Relaxed point defects in CuGaAl2S5 (C2)

Each is one defect in a periodic cell, named by the atoms that it adds and removes. Nearby atoms may have rearranged, and its site needn't be the most stable one. Unless it was free, the lattice is the bulk crystal's, which may come from another functional.

Ga in place of one S atom (Al12Cu6Ga7S29, charge -1), relaxed in r2SCAN:
54
Lattice="5.8897 -7.9252 0.0007 5.8897 7.9252 0.0007 -0.1008 0 11.6825" pbc="T T T"
S 7.704 -1.207 0.644
S 7.649 4.142 0.587
S 1.629 1.284 0.679
Ga 3.548 0.16 1.189
Ga 9.459 2.807 1.186
Ga 9.627 -2.584 1.269
S 5.345 -3.89 1.744
S 5.314 1.44 1.698
S 5.364 6.776 1.882
Al 7.007 -5.236 2.444
Al 6.987 0.073 2.383
Al 7.017 5.419 2.429
S 8.797 1.444 2.946
S 2.968 -1.208 2.968
S 8.764 -3.851 3.065
Cu 4.741 -2.619 3.547
Cu 4.693 2.672 3.536
Cu 10.601 0.123 3.648
S 6.445 -1.196 4.117
S 6.476 4.031 4.054
S 6.482 -6.468 4.201
Al 8.17 -2.449 4.825
Al 2.343 0.199 4.779
Al 8.212 2.831 4.772
S 4.131 -3.915 5.324
S 4.14 1.377 5.331
S 9.962 -1.228 5.355
S 1.672 -1.309 6.273
S 7.534 1.402 6.346
S 7.56 -3.879 6.424
Al 3.474 -2.468 6.891
Al 9.302 0.191 6.937
Al 3.489 2.84 6.902
S 5.292 4.101 7.325
S 5.176 -6.519 7.565
S 5.227 -1.276 7.591
Cu 1.082 0.037 7.993
Cu 6.918 2.71 8.12
Cu 6.961 -2.64 8.237
S 2.852 1.372 8.634
S 2.852 -3.856 8.718
S 8.769 -1.219 8.75
Al 4.862 5.345 9.115
Al 4.648 0.085 9.228
Al 4.664 -5.218 9.271
S 6.314 1.421 9.923
S 6.43 6.78 9.85
S 6.319 -3.959 10.001
Ga 2.228 -2.449 10.46
Ga 8.06 0.115 10.516
Ga 2.214 2.653 10.567
Ga 4.013 4.106 10.973
S 4.046 -1.182 11.076
S 9.857 1.45 11.078

Ga in place of one S atom (Al12Cu6Ga7S29, charge -3), loosely relaxed in r2SCAN:
54
Lattice="5.8897 -7.9252 0.0007 5.8897 7.9252 0.0007 -0.1008 0 11.6825" pbc="T T T"
S 7.671 -1.203 0.612
S 7.76 4.132 0.635
Ga 9.7 -2.759 0.729
S 1.656 1.411 0.667
Ga 3.473 0.217 1.19
Ga 9.536 2.773 1.209
S 5.381 -3.914 1.811
S 5.327 1.335 1.819
S 5.328 6.706 1.772
Al 7.018 -0.008 2.394
Al 6.97 5.421 2.414
Al 7.073 -5.26 2.482
S 8.774 -3.837 2.998
S 2.938 -1.214 2.97
S 8.808 1.417 2.953
Cu 4.642 2.704 3.541
Cu 4.724 -2.594 3.559
Cu 10.618 0.024 3.565
S 6.469 4.027 4.061
S 6.454 -6.516 4.207
S 6.471 -1.236 4.152
Al 8.212 -2.52 4.779
Al 2.327 0.184 4.788
Al 8.205 2.819 4.758
S 4.1 -3.899 5.334
S 9.957 -1.233 5.348
S 4.118 1.378 5.328
S 1.648 -1.299 6.305
S 7.546 1.402 6.345
S 7.557 -3.892 6.412
Al 3.432 -2.473 6.923
Al 3.468 2.802 6.945
Al 9.301 0.155 6.964
S 5.186 4.114 7.475
S 5.164 -6.528 7.586
S 5.178 -1.259 7.582
Cu 1.079 0.027 8.078
Cu 6.883 2.735 8.082
Cu 6.942 -2.621 8.215
S 2.837 -3.869 8.734
S 8.746 -1.233 8.746
S 2.813 1.417 8.67
Al 4.564 0.105 9.217
Al 4.692 -5.207 9.296
Al 4.623 5.103 9.487
S 6.321 6.685 9.844
S 6.329 1.366 9.853
S 6.277 -3.879 10.003
Ga 2.166 -2.433 10.462
Ga 8.048 0.075 10.502
Ga 2.534 3.218 10.618
S 3.98 -1.146 11.083
S 9.858 1.431 11.076
Ga 4.855 3.362 11.277

Ga in place of one S atom (Al12Cu6Ga7S29, charge +2, atomic moments summing to 0.7 μB), loosely relaxed in r2SCAN:
54
Lattice="5.8897 -7.9252 0.0007 5.8897 7.9252 0.0007 -0.1008 0 11.6825" pbc="T T T"
S 1.896 1.566 0.558
S 7.623 -1.239 0.7
S 7.6 4.038 0.677
Ga 9.629 -2.416 1.039
Ga 3.606 0.171 1.204
Ga 9.483 2.77 1.273
S 5.339 -3.861 1.766
S 5.377 1.386 1.808
S 5.429 6.773 1.852
Al 7.062 -5.159 2.383
Al 7.018 0.032 2.501
Al 7.02 5.345 2.488
S 8.903 -3.819 2.914
S 2.978 -1.247 2.977
S 8.832 1.397 3.059
Cu 4.809 -2.63 3.615
Cu 4.713 2.673 3.601
Cu 10.673 0.04 3.679
S 6.501 -6.461 4.128
S 6.543 -1.249 4.242
S 6.453 4.065 4.226
Al 2.339 0.199 4.658
Al 8.252 -2.566 4.777
Al 8.2 2.794 4.85
S 4.138 1.295 5.338
S 4.122 -3.941 5.362
S 10.07 -1.25 5.588
S 7.554 -3.908 6.404
S 1.756 -1.268 6.438
S 7.443 1.355 6.403
Al 3.349 2.673 6.874
Al 3.561 -2.612 7.029
Al 9.174 0.211 7.15
Al 5.67 5.875 7.212
S 5.096 -6.494 7.625
S 5.19 -1.239 7.589
S 5.036 3.856 7.883
Cu 6.891 -2.646 8.214
Cu 0.925 0.105 8.17
Cu 6.946 2.585 8.229
S 2.78 1.344 8.732
S 8.713 3.988 8.806
S 8.623 -1.254 8.911
Al 4.604 0.006 9.318
Al 4.651 -5.261 9.427
S 6.094 6.365 9.689
S 6.264 -3.871 10.035
S 6.192 1.41 10.051
Ga 4.067 4.898 10.066
Ga 2.312 2.955 10.399
Ga 2.089 -2.553 10.533
Ga 7.947 0.156 10.63
S 3.901 -1.255 11.106
S 9.847 1.367 11.183

Ga in place of one S atom (Al12Cu6Ga7S29, charge -2, atomic moments summing to 0.5 μB), loosely relaxed in r2SCAN:
54
Lattice="5.8897 -7.9252 0.0007 5.8897 7.9252 0.0007 -0.1008 0 11.6825" pbc="T T T"
S 7.692 -1.212 0.631
S 7.687 4.142 0.598
S 1.622 1.344 0.675
Ga 9.659 -2.661 1.097
Ga 3.512 0.199 1.185
Ga 9.488 2.81 1.19
S 5.318 1.408 1.732
S 5.359 -3.886 1.771
S 5.346 6.765 1.851
Al 6.995 0.047 2.375
Al 6.993 5.424 2.414
Al 7.024 -5.237 2.46
S 8.794 1.448 2.947
S 8.76 -3.839 3.038
S 2.951 -1.202 2.961
Cu 4.672 2.69 3.526
Cu 4.732 -2.596 3.552
Cu 10.597 0.11 3.616
S 6.453 -1.198 4.127
S 6.469 4.04 4.056
S 6.467 -6.475 4.207
Al 8.183 -2.464 4.801
Al 2.331 0.198 4.773
Al 8.203 2.835 4.768
S 4.112 -3.894 5.328
S 9.958 -1.219 5.343
S 4.127 1.382 5.315
S 1.658 -1.296 6.28
S 7.541 1.405 6.349
S 7.55 -3.877 6.407
Al 3.452 -2.458 6.909
Al 3.473 2.83 6.903
Al 9.3 0.173 6.952
S 5.251 4.11 7.343
S 5.163 -6.512 7.569
S 5.204 -1.256 7.59
Cu 1.084 0.057 8.009
Cu 6.889 2.717 8.112
Cu 6.952 -2.625 8.22
S 2.83 1.408 8.635
S 2.84 -3.854 8.724
S 8.77 -1.24 8.749
Al 4.61 0.115 9.224
Al 4.799 5.253 9.225
Al 4.67 -5.21 9.285
S 6.382 6.771 9.833
S 6.319 1.406 9.914
S 6.295 -3.913 9.993
Ga 2.187 -2.431 10.457
Ga 8.053 0.09 10.508
Ga 2.316 2.86 10.606
S 4.004 -1.153 11.075
S 9.857 1.445 11.078
Ga 4.44 3.786 11.084

Ga in place of one Cu atom (Al12Cu5Ga7S30, charge +2), loosely relaxed in r2SCAN:
54
Lattice="5.8897 -7.9252 0.0007 5.8897 7.9252 0.0007 -0.1008 0 11.6825" pbc="T T T"
S 7.644 -1.224 0.604
S 1.756 1.413 0.616
S 7.648 4.067 0.591
Ga 9.475 -2.482 1.21
Ga 3.612 0.171 1.222
Ga 9.491 2.79 1.214
S 5.347 -3.851 1.717
S 5.361 1.438 1.725
S 5.357 6.707 1.686
Al 6.988 -5.197 2.419
Al 6.999 0.073 2.411
Al 6.99 5.357 2.408
S 8.819 -3.863 2.948
S 2.93 -1.223 2.958
S 8.821 1.425 2.953
Cu 4.749 -2.606 3.542
Cu 10.613 0.018 3.518
Cu 4.726 2.677 3.547
S 6.447 -6.511 4.118
S 6.465 -1.211 4.123
S 6.463 4.074 4.126
Al 8.208 -2.452 4.747
Al 2.347 0.242 4.693
Al 8.212 2.834 4.756
S 4.119 -3.888 5.329
S 10.033 -1.28 5.31
S 4.148 1.367 5.332
S 7.543 -3.893 6.333
S 1.66 -1.249 6.357
S 7.571 1.406 6.362
Al 3.468 2.869 6.819
Al 3.517 -2.499 6.938
Al 9.294 0.119 6.854
S 5.219 -6.524 7.556
S 5.22 -1.22 7.56
S 5.214 4.034 7.578
Cu 6.963 -2.61 8.12
Ga 1.041 0.018 8.109
Cu 6.95 2.648 8.152
S 2.856 -3.883 8.734
S 8.737 -1.203 8.728
S 2.842 1.414 8.736
Al 4.666 -5.205 9.343
Al 4.719 0.03 9.297
Al 4.588 5.308 9.253
S 6.332 -3.86 9.935
S 6.341 6.684 9.926
S 6.317 1.421 9.971
Ga 2.274 -2.533 10.526
Ga 8.064 0.145 10.517
Ga 2.164 2.813 10.567
S 4.032 -1.208 11.103
S 9.908 1.411 11.093
S 4.019 4.063 11.089

Ga in place of one Cu atom (Al12Cu5Ga7S30, charge +1, atomic moments summing to 0.7 μB), loosely relaxed in r2SCAN:
54
Lattice="5.8897 -7.9252 0.0007 5.8897 7.9252 0.0007 -0.1008 0 11.6825" pbc="T T T"
S 7.666 -1.219 0.609
S 1.767 1.407 0.609
S 7.674 4.053 0.61
Ga 9.491 -2.484 1.224
Ga 3.621 0.155 1.183
Ga 9.504 2.78 1.227
S 5.37 -3.872 1.721
S 5.368 1.419 1.722
S 5.359 6.705 1.738
Al 7.013 -5.217 2.418
Al 7.009 0.064 2.416
Al 7.01 5.352 2.409
S 2.954 -1.224 2.927
S 8.826 -3.864 2.964
S 8.824 1.417 2.968
Cu 4.744 -2.622 3.534
Cu 4.723 2.661 3.537
Cu 10.616 0.027 3.552
S 6.478 -6.522 4.12
S 6.469 -1.234 4.117
S 6.458 4.055 4.102
Al 2.372 0.206 4.698
Al 8.215 -2.459 4.773
Al 8.2 2.83 4.77
S 4.131 -3.917 5.308
S 10 -1.241 5.345
S 4.147 1.378 5.334
S 1.686 -1.333 6.225
S 7.469 1.401 6.33
S 7.563 -3.904 6.351
Al 3.511 -2.491 6.892
Al 9.22 0.166 6.879
Al 3.509 2.878 6.858
S 5.05 -6.418 7.495
S 5.22 -1.232 7.561
S 5.245 4.097 7.554
Cu 6.962 -2.619 8.132
Ga 0.997 0.039 8.077
Cu 6.945 2.671 8.142
S 2.838 -3.847 8.728
S 8.737 -1.219 8.742
S 3.001 1.526 8.769
Al 4.625 -5.19 9.312
Al 4.733 0.057 9.285
Al 4.605 5.29 9.285
S 6.323 -3.884 9.935
S 6.354 1.421 9.968
S 6.26 6.622 10.054
Ga 2.212 -2.525 10.519
Ga 8.092 0.144 10.514
Ga 2.179 2.806 10.55
S 4.017 -1.215 11.071
S 9.92 1.425 11.095
S 4.007 4.061 11.118

Ga in place of one Al atom (Al11Cu6Ga7S30, charge -2), loosely relaxed in r2SCAN:
54
Lattice="5.8897 -7.9252 0.0007 5.8897 7.9252 0.0007 -0.1008 0 11.6825" pbc="T T T"
S 1.298 1.384 0.193
S 7.712 -1.236 0.612
S 7.725 4.098 0.635
Ga 9.537 -2.533 1.174
Ga 9.562 2.818 1.22
S 5.626 1.498 1.649
S 5.409 6.633 1.745
S 5.473 -3.968 1.813
Ga 3.394 0.873 1.907
Al 7.195 -5.495 2.237
Al 7.09 0.082 2.412
Al 7.109 5.345 2.473
S 8.877 -3.862 2.919
S 8.92 1.418 2.983
S 3.018 -1.334 3.06
Cu 4.872 2.644 3.525
Cu 4.808 -2.719 3.58
Cu 10.649 -0.03 3.553
S 6.478 -6.568 4.085
S 6.51 -1.235 4.094
S 6.54 4.054 4.181
Al 8.249 -2.48 4.712
Al 2.322 0.104 4.746
Al 8.287 2.812 4.794
S 10.024 -1.279 5.346
S 4.11 1.368 5.287
S 4.169 -3.921 5.418
S 7.56 -3.897 6.294
S 7.564 1.371 6.346
S 1.644 -1.247 6.404
Al 3.438 -2.449 6.931
Al 9.339 0.155 6.918
Al 3.435 2.786 6.864
S 5.172 -1.162 7.5
S 5.175 4.019 7.547
S 5.169 -6.525 7.604
Cu 6.916 -2.542 8.005
Cu 6.949 2.665 8.122
Cu 1.022 0.028 8.188
S 2.803 -3.826 8.74
S 8.722 -1.231 8.728
S 2.792 1.461 8.671
Al 4.612 -5.173 9.266
Ga 4.58 0.003 9.325
Al 4.635 5.293 9.264
S 6.236 -3.749 9.821
S 6.288 1.392 9.89
S 6.282 6.616 9.942
Ga 2.01 2.804 10.414
Ga 8.021 0.147 10.499
Ga 2.268 -2.398 10.555
S 3.93 4.011 11.04
S 9.822 1.453 11.052
S 3.946 -1.081 11.179

Ga in place of one Al atom (Al11Cu6Ga7S30, charge -1, atomic moments summing to 0.7 μB), relaxed in r2SCAN:
54
Lattice="5.8897 -7.9252 0.0007 5.8897 7.9252 0.0007 -0.1008 0 11.6825" pbc="T T T"
S 1.609 1.486 0.472
S 7.703 -1.213 0.613
S 7.671 4.075 0.619
Ga 9.508 -2.526 1.184
Ga 9.496 2.809 1.209
Ga 3.59 0.298 1.344
S 5.574 1.51 1.657
S 5.353 -3.845 1.75
S 5.378 6.641 1.751
Al 7.005 -5.237 2.337
Al 7.08 0.109 2.412
Al 7.025 5.298 2.483
S 8.835 -3.897 2.928
S 8.904 1.431 2.988
S 2.914 -1.361 3.081
Cu 10.66 0.005 3.548
Cu 4.762 2.597 3.492
Cu 4.751 -2.666 3.608
S 6.505 -6.524 4.073
S 6.506 -1.241 4.074
S 6.453 4.008 4.176
Al 8.242 -2.469 4.744
Al 2.327 0.127 4.762
Al 8.233 2.819 4.799
S 10.024 -1.262 5.335
S 4.105 1.373 5.303
S 4.139 -3.933 5.4
S 7.558 -3.888 6.325
S 1.641 -1.242 6.399
S 7.552 1.365 6.353
Al 3.435 -2.452 6.915
Al 9.345 0.172 6.911
Al 3.442 2.804 6.884
S 5.195 -1.196 7.496
S 5.19 -6.521 7.59
S 5.19 4.026 7.567
Cu 6.927 -2.562 8.067
Cu 6.965 2.668 8.132
Cu 1.044 0.039 8.187
S 2.826 -3.837 8.743
S 8.74 -1.222 8.731
S 2.811 1.454 8.713
Al 4.637 -5.186 9.262
Ga 4.65 0.047 9.273
Al 4.66 5.332 9.265
S 6.263 -3.786 9.882
S 6.333 1.418 9.932
S 6.297 6.675 9.973
Ga 2.09 2.831 10.447
Ga 2.216 -2.447 10.532
Ga 8.075 0.153 10.499
S 3.994 -1.166 11.113
S 9.892 1.453 11.079
S 3.972 4.054 11.05

Al in place of one S atom (Al13Cu6Ga6S29, charge +1), loosely relaxed in r2SCAN:
54
Lattice="5.8897 -7.9252 0.0007 5.8897 7.9252 0.0007 -0.1008 0 11.6825" pbc="T T T"
S 7.857 -1.284 0.565
S 7.549 4.082 0.58
S 1.636 1.385 0.652
Ga 4.034 5.142 1.093
Ga 3.399 0.112 1.21
Ga 9.483 2.813 1.222
S 5.324 -3.826 1.749
S 5.26 1.399 1.702
S 5.366 6.803 1.872
Al 7.12 -0.012 2.301
Al 6.988 -5.193 2.439
Al 6.978 5.428 2.456
S 8.77 -3.811 2.989
S 2.95 -1.242 3.013
S 8.797 1.444 2.974
Cu 4.606 2.685 3.548
Cu 4.796 -2.592 3.59
Cu 10.618 0.06 3.702
S 6.512 -1.148 4.102
S 6.378 4.063 4.077
S 6.441 -6.452 4.195
Al 8.209 -2.456 4.803
Al 2.262 0.186 4.783
Al 8.147 2.904 4.756
S 4.088 -3.885 5.327
S 4.095 1.328 5.312
S 9.999 -1.186 5.595
S 7.375 1.513 6.32
S 7.541 -3.867 6.373
S 1.618 -1.34 6.352
Al 3.48 -2.481 6.944
Al 3.385 2.757 6.875
Al 9.152 0.437 6.982
S 5.147 -6.412 7.576
S 5.237 -1.272 7.617
S 5.034 3.882 7.891
Al 4.997 6.074 7.918
Cu 0.872 -0.027 8.087
Cu 6.99 -2.641 8.217
Cu 7.006 2.735 8.196
S 2.743 1.251 8.593
S 8.698 -1.073 8.66
S 2.922 -3.871 8.776
Al 4.567 0.043 9.251
Al 4.856 -5.128 9.379
S 6.128 6.604 9.892
S 6.636 -3.949 10.047
S 6.245 1.464 10.028
Ga 2.083 -2.458 10.403
Ga 8.157 0.156 10.548
Ga 2.589 2.63 10.532
S 3.911 -1.205 11.094
S 9.934 1.495 11.117
Al 4.883 2.975 11.583

Al in place of one S atom (Al13Cu6Ga6S29, charge +3), loosely relaxed in r2SCAN:
54
Lattice="5.8897 -7.9252 0.0007 5.8897 7.9252 0.0007 -0.1008 0 11.6825" pbc="T T T"
S 7.646 -1.241 0.592
S 1.756 1.411 0.599
S 7.601 4.029 0.706
Ga 9.51 -2.513 1.074
Ga 3.595 0.162 1.201
Ga 9.488 2.79 1.221
S 5.35 -3.874 1.746
S 5.354 1.406 1.78
S 5.328 6.686 1.755
Al 6.994 -5.233 2.395
Al 7.013 0.038 2.41
Al 6.973 5.375 2.458
S 8.848 -3.889 2.892
S 2.942 -1.268 2.968
S 8.795 1.441 2.999
Cu 10.642 0.072 3.518
Cu 4.772 -2.645 3.573
Cu 4.661 2.618 3.598
S 6.496 -1.236 4.148
S 6.451 -6.48 4.164
S 6.382 4.059 4.307
Al 8.196 -2.542 4.673
Al 2.275 0.14 4.663
Al 8.252 2.766 4.854
S 10.006 -1.238 5.337
S 4.106 1.252 5.343
S 4.113 -3.909 5.358
Al 5.701 5.276 6.302
S 7.585 -3.82 6.41
S 7.486 1.304 6.35
S 1.672 -1.255 6.45
Al 3.076 2.494 6.809
Al 3.514 -2.557 7.011
Al 9.314 0.213 7.037
S 5.198 -6.486 7.581
S 5.188 -1.222 7.564
Cu 6.905 -2.588 8.212
Cu 1.008 0.062 8.235
Cu 7.274 2.443 8.24
S 8.738 -1.228 8.748
S 2.833 -3.862 8.827
S 2.852 1.406 8.788
Al 4.757 5.356 9.054
Al 4.675 -5.241 9.347
Al 4.683 0.019 9.318
S 6.308 -3.867 9.991
S 6.304 1.419 9.987
S 6.311 6.681 9.997
Ga 8.089 0.153 10.531
Ga 2.184 2.831 10.538
Ga 2.165 -2.49 10.616
S 4.08 4.073 10.921
S 4.028 -1.238 11.13
S 9.922 1.4 11.136

Al in place of one S atom (Al13Cu6Ga6S29, charge +5), relaxed in r2SCAN:
54
Lattice="5.8897 -7.9252 0.0007 5.8897 7.9252 0.0007 -0.1008 0 11.6825" pbc="T T T"
S 1.759 1.356 0.607
S 7.65 3.932 0.563
S 7.581 -1.25 0.671
Ga 3.651 0.158 1.133
Ga 9.538 2.717 1.221
Ga 9.394 -2.514 1.285
S 5.365 -3.913 1.739
S 5.378 1.423 1.761
S 5.324 6.638 1.824
Al 7.086 5.321 2.225
Al 6.964 -5.302 2.392
Al 6.991 0.04 2.473
S 2.995 -1.297 2.867
S 8.774 -3.93 2.996
S 8.863 1.367 3.02
Cu 4.775 -2.663 3.534
Cu 4.616 2.588 3.546
Cu 10.724 -0.058 3.686
S 6.473 4.006 4.04
S 6.53 -6.553 4.209
S 6.407 -1.211 4.201
Al 2.474 0.154 4.567
Al 8.006 -2.618 4.727
Al 8.328 2.718 4.856
Al 5.995 5.939 5.072
S 4.159 -3.933 5.32
S 4.169 1.334 5.379
S 9.823 -1.309 5.457
S 1.746 -1.192 6.355
S 7.486 1.293 6.357
S 7.498 -3.807 6.526
Al 2.821 2.363 6.757
Al 3.567 -2.604 6.973
Al 9.298 0.254 7.139
S 5.173 -1.182 7.519
S 5.202 -6.472 7.585
Cu 1.073 0.154 8.132
Cu 6.778 -2.576 8.305
Cu 7.344 2.335 8.294
S 2.858 -3.899 8.767
S 2.867 1.448 8.822
S 8.638 -1.208 8.851
Al 4.68 0.023 9.296
Al 4.681 -5.252 9.374
Al 4.503 5.755 9.856
S 6.446 6.682 9.875
S 6.248 1.461 10.019
S 6.264 -3.85 10.081
Ga 2.268 -2.552 10.558
Ga 7.988 0.214 10.649
Ga 2.12 2.821 10.58
S 4.084 -1.264 11.095
S 9.931 1.328 11.137
S 4.042 4.039 11.188

Al in place of one S atom (Al13Cu6Ga6S29, charge -1), loosely relaxed in r2SCAN:
54
Lattice="5.8897 -7.9252 0.0007 5.8897 7.9252 0.0007 -0.1008 0 11.6825" pbc="T T T"
S 7.736 -1.226 0.601
S 7.608 4.156 0.58
S 1.539 1.315 0.671
Ga 3.44 0.209 1.17
Ga 9.438 2.821 1.194
Ga 3.847 5.156 1.162
S 5.251 1.538 1.591
S 5.302 -3.857 1.744
S 5.32 6.762 1.854
Al 6.991 0.088 2.295
Al 6.954 -5.223 2.447
Al 6.98 5.449 2.443
S 8.758 1.459 2.937
S 2.943 -1.178 2.958
S 8.687 -3.826 3.05
Cu 4.628 2.717 3.48
Cu 4.709 -2.59 3.55
Cu 10.556 0.113 3.615
S 6.446 4.029 4.048
S 6.399 -1.122 4.059
S 6.427 -6.471 4.195
Al 8.123 -2.396 4.789
Al 2.306 0.222 4.774
Al 8.182 2.832 4.796
S 4.104 -3.896 5.318
S 9.929 -1.208 5.345
S 4.116 1.404 5.28
S 1.673 -1.299 6.275
S 7.527 -3.838 6.391
S 7.548 1.396 6.392
Al 3.478 -2.45 6.902
Al 3.459 2.865 6.857
Al 9.32 0.16 6.995
S 5.25 4.125 7.332
S 5.179 -6.504 7.586
S 5.245 -1.265 7.601
Cu 1.07 0.04 8
Cu 6.906 2.764 8.113
Cu 6.996 -2.629 8.248
S 2.827 1.394 8.581
S 2.902 -3.849 8.742
S 8.818 -1.27 8.825
Al 4.598 0.116 9.194
Al 4.757 -5.192 9.312
Al 4.922 5.142 9.297
S 6.399 6.765 9.847
S 6.264 1.485 9.936
S 6.45 -3.949 10.034
Ga 2.219 -2.421 10.446
Ga 8.065 0.119 10.512
Ga 2.395 2.694 10.622
S 4.012 -1.124 11.078
S 9.846 1.481 11.085
Al 4.66 3.458 11.219

Al in place of one S atom (Al13Cu6Ga6S29, charge -3), loosely relaxed in r2SCAN:
54
Lattice="5.8897 -7.9252 0.0007 5.8897 7.9252 0.0007 -0.1008 0 11.6825" pbc="T T T"
S 7.671 -1.188 0.61
S 7.726 4.108 0.621
Ga 3.922 5.076 0.618
S 1.637 1.447 0.666
Ga 3.423 0.235 1.179
Ga 9.541 2.78 1.217
S 5.322 6.703 1.744
S 5.369 -3.888 1.813
S 5.31 1.393 1.758
Al 7.021 0.019 2.359
Al 6.953 5.434 2.413
Al 7.064 -5.233 2.488
S 8.753 -3.808 2.991
S 2.931 -1.199 2.959
S 8.798 1.433 2.959
Cu 10.611 0.017 3.543
Cu 4.619 2.731 3.519
Cu 4.72 -2.568 3.56
S 6.455 -1.185 4.132
S 6.458 4.036 4.058
S 6.434 -6.511 4.198
Al 8.191 -2.493 4.765
Al 2.313 0.204 4.784
Al 8.199 2.842 4.767
S 4.098 -3.875 5.334
S 9.938 -1.211 5.343
S 4.106 1.403 5.309
S 1.644 -1.283 6.302
S 7.54 -3.863 6.404
S 7.542 1.428 6.359
Al 3.433 -2.448 6.925
Al 3.451 2.825 6.936
Al 9.295 0.168 6.977
S 5.166 4.128 7.505
S 5.161 -6.509 7.588
S 5.181 -1.239 7.598
Cu 1.063 0.031 8.083
Cu 6.877 2.763 8.095
Cu 6.947 -2.613 8.231
S 2.853 -3.856 8.733
S 2.794 1.436 8.656
S 8.737 -1.207 8.755
Al 4.522 0.124 9.212
Al 4.732 -5.182 9.306
Al 4.626 5.032 9.576
S 6.3 6.675 9.841
S 6.299 1.409 9.892
S 6.333 -3.886 10.017
Ga 2.151 -2.427 10.447
Ga 8.056 0.08 10.518
Ga 2.681 3.284 10.661
S 3.96 -1.132 11.086
S 9.853 1.454 11.075
Al 5.068 3.147 11.367

Al in place of one S atom (Al13Cu6Ga6S29, charge +2, atomic moments summing to 0.4 μB), loosely relaxed in r2SCAN:
54
Lattice="5.8897 -7.9252 0.0007 5.8897 7.9252 0.0007 -0.1008 0 11.6825" pbc="T T T"
S 7.637 -1.242 0.608
S 1.802 1.441 0.569
S 7.625 4.031 0.674
Ga 9.494 -2.52 1.115
Ga 3.588 0.147 1.214
Ga 9.487 2.779 1.241
S 5.344 -3.877 1.758
S 5.351 1.401 1.759
S 5.327 6.67 1.771
Al 6.999 -5.247 2.385
Al 6.989 0.03 2.418
Al 6.97 5.34 2.451
S 8.828 -3.893 2.919
S 2.891 -1.258 2.983
S 8.792 1.404 3
Cu 4.718 -2.636 3.571
Cu 10.619 0.018 3.553
Cu 4.664 2.598 3.599
S 6.427 -6.508 4.136
S 6.455 -1.243 4.145
S 6.392 4.031 4.259
Al 8.146 -2.545 4.72
Al 2.232 0.127 4.748
Al 8.239 2.774 4.825
S 4.101 1.198 5.304
S 4.094 -3.905 5.367
S 9.99 -1.298 5.379
S 7.493 1.316 6.342
S 7.603 -3.909 6.382
Al 5.463 5.005 6.445
S 1.557 -1.353 6.454
Al 3.574 2.829 6.72
Al 3.463 -2.526 6.993
Al 9.31 0.2 7.029
S 5.199 -6.52 7.599
S 5.177 -1.244 7.579
Cu 6.919 -2.628 8.144
Cu 1.097 0.082 8.212
Cu 7.27 2.434 8.239
S 2.946 1.507 8.657
S 2.841 -3.868 8.817
S 8.694 -1.195 8.766
Al 4.767 5.503 9.16
Al 4.692 -5.241 9.342
Al 4.651 0.06 9.287
S 6.331 -3.867 9.977
S 6.283 1.445 9.99
S 6.383 6.791 10.054
Ga 2.236 2.819 10.446
Ga 8.049 0.169 10.546
Ga 2.186 -2.476 10.599
S 4.076 4.117 10.951
S 4.038 -1.219 11.12
S 9.895 1.409 11.138

Al in place of one S atom (Al13Cu6Ga6S29, charge +4, atomic moments summing to 0.5 μB), loosely relaxed in r2SCAN:
54
Lattice="5.8897 -7.9252 0.0007 5.8897 7.9252 0.0007 -0.1008 0 11.6825" pbc="T T T"
S 1.773 1.361 0.616
S 7.634 4.017 0.623
S 7.565 -1.251 0.659
Ga 3.664 0.146 1.136
Ga 9.377 -2.514 1.296
Ga 9.489 2.762 1.254
S 5.363 -3.913 1.744
S 5.371 1.435 1.748
S 5.287 6.675 1.677
Al 6.974 -5.291 2.407
Al 7.009 5.385 2.366
Al 6.981 0.052 2.465
S 3.021 -1.304 2.847
S 8.776 -3.922 3.02
S 8.843 1.366 3.007
Cu 4.791 -2.662 3.545
Cu 10.733 -0.055 3.597
Cu 4.592 2.551 3.559
S 6.435 3.905 4.087
S 6.516 -6.53 4.206
S 6.423 -1.211 4.195
Al 2.385 0.058 4.568
Al 8.059 -2.574 4.754
Al 8.298 2.714 4.837
Al 6.106 5.984 4.954
S 4.133 -3.933 5.326
S 9.886 -1.302 5.431
S 4.1 1.274 5.351
S 1.766 -1.243 6.436
S 7.507 1.277 6.358
S 7.517 -3.79 6.526
Al 2.741 2.31 6.701
Al 3.579 -2.593 6.989
Al 9.321 0.214 7.099
S 5.214 -1.195 7.533
S 5.206 -6.486 7.595
Cu 1.104 0.176 8.127
Cu 6.822 -2.578 8.325
Cu 7.368 2.326 8.285
S 2.87 -3.902 8.78
S 2.898 1.467 8.803
S 8.676 -1.208 8.871
Al 4.687 0.028 9.285
Al 4.674 -5.26 9.378
Al 4.521 5.782 9.934
S 6.465 6.692 9.859
S 6.245 1.481 10.008
S 6.274 -3.869 10.078
Ga 2.26 -2.549 10.573
Ga 7.972 0.219 10.639
Ga 2.132 2.801 10.568
S 4.086 -1.261 11.08
S 9.886 1.367 11.157
S 4.023 4.029 11.202
